Relaxed structures from a DFT study of a free-standing (011) film of 8 cation layers cut from monoclinic (P21/c) ZrO2; with 1 HF taken up on each face per 38 Å² cell

They can include metastable forms, forms that only their symmetry keeps from distorting, and reference structures, such as a clean host or a free molecule. Many lattices were held, and may come from another functional. Learned potentials proposed many of the starting structures, and made any amorphous part.

A film (2 F, 2 H, 32 O and 16 Zr atoms), relaxed in r2SCAN+rVV10:
52
Lattice="5.1297 0 0 0.84 7.3948 0 0 0 30.6" pbc="T T F"
F 2.624 4.537 7.009
H 4.376 6.897 7.68
O 3.422 0.095 8.428
O 0.758 2.857 8.804
Zr 2.196 4.412 8.886
O 1.584 6.497 8.955
Zr 1.725 1.038 9.214
O 3.087 2.593 9.567
O 3.965 4.99 9.746
Zr 5.155 6.554 10.324
Zr 4.718 3.152 10.631
O 0.197 1.099 10.676
O 1.125 4.667 10.792
O 2.601 0.257 10.921
O 3.506 3.704 12.232
O 5.776 6.585 12.408
Zr 1.369 0.692 12.539
O 0.725 2.738 12.581
Zr 1.794 4.691 12.829
O 2.991 6.268 13.356
O 3.086 1.258 13.53
Zr 4.274 2.831 14.056
O 5.355 4.782 14.323
Zr 4.697 6.826 14.378
O 0.295 0.92 14.481
O 2.568 3.832 14.648
O 3.493 7.347 15.951
O 4.926 2.865 16.118
Zr 1.363 4.354 16.222
O 5.835 6.398 16.277
Zr 0.947 0.954 16.543
O 2.135 2.526 17.068
O 3.069 4.911 17.243
Zr 4.266 6.488 17.77
O 4.496 1.046 18.018
Zr 3.851 3.092 18.06
O 5.414 4.594 18.191
O 1.714 0.08 18.367
O 2.619 3.526 19.678
O 4.935 6.512 19.807
O 5.023 2.684 19.923
Zr 0.503 0.631 19.968
Zr 0.905 4.625 20.275
O 2.095 6.188 20.853
O 2.133 1.19 21.032
Zr 3.495 2.745 21.385
O 4.476 4.681 21.645
Zr 3.863 6.767 21.714
O 4.462 0.926 21.795
O 1.798 3.689 22.17
H 1.682 4.279 22.92
F 3.435 6.646 23.591

A film (2 F, 2 H, 32 O and 16 Zr atoms), relaxed in r2SCAN+rVV10:
52
Lattice="5.1297 0 0 0.84 7.3948 0 0 0 31.5" pbc="T T F"
F 2.644 4.56 6.994
H 4.379 6.909 7.663
O 3.431 0.112 8.408
O 0.769 2.878 8.787
Zr 2.207 4.433 8.868
O 1.594 6.517 8.938
Zr 1.736 1.059 9.195
O 3.1 2.614 9.543
O 3.974 5.011 9.732
Zr 5.165 6.574 10.307
Zr 4.727 3.171 10.612
O 0.207 1.119 10.657
O 1.134 4.686 10.775
O 2.613 0.282 10.903
O 3.514 3.718 12.213
O 5.786 6.605 12.389
Zr 1.379 0.711 12.521
O 0.734 2.756 12.564
Zr 1.804 4.711 12.809
O 3.004 6.286 13.333
O 3.093 1.277 13.518
Zr 4.283 2.849 14.037
O 5.366 4.8 14.303
Zr 4.705 6.843 14.362
O 0.303 0.935 14.464
O 2.581 3.857 14.629
O 3.499 7.357 15.935
O 4.936 2.883 16.099
Zr 1.375 4.371 16.201
O 5.844 6.412 16.262
Zr 0.956 0.968 16.527
O 2.147 2.541 17.039
O 3.078 4.927 17.228
Zr 4.274 6.505 17.759
O 4.505 1.057 17.999
Zr 3.859 3.103 18.036
O 5.423 4.61 18.18
O 1.73 0.106 18.351
O 2.621 3.53 19.646
O 4.94 6.522 19.801
O 5.027 2.692 19.901
Zr 0.518 0.634 19.961
Zr 0.906 4.645 20.246
O 2.12 6.183 20.815
O 2.125 1.203 21.053
Zr 3.509 2.751 21.349
O 4.491 4.66 21.624
Zr 3.87 6.772 21.734
O 4.473 0.947 21.766
F 1.832 3.723 22.09
O 3.455 6.734 23.621
H 3.324 6.405 24.506
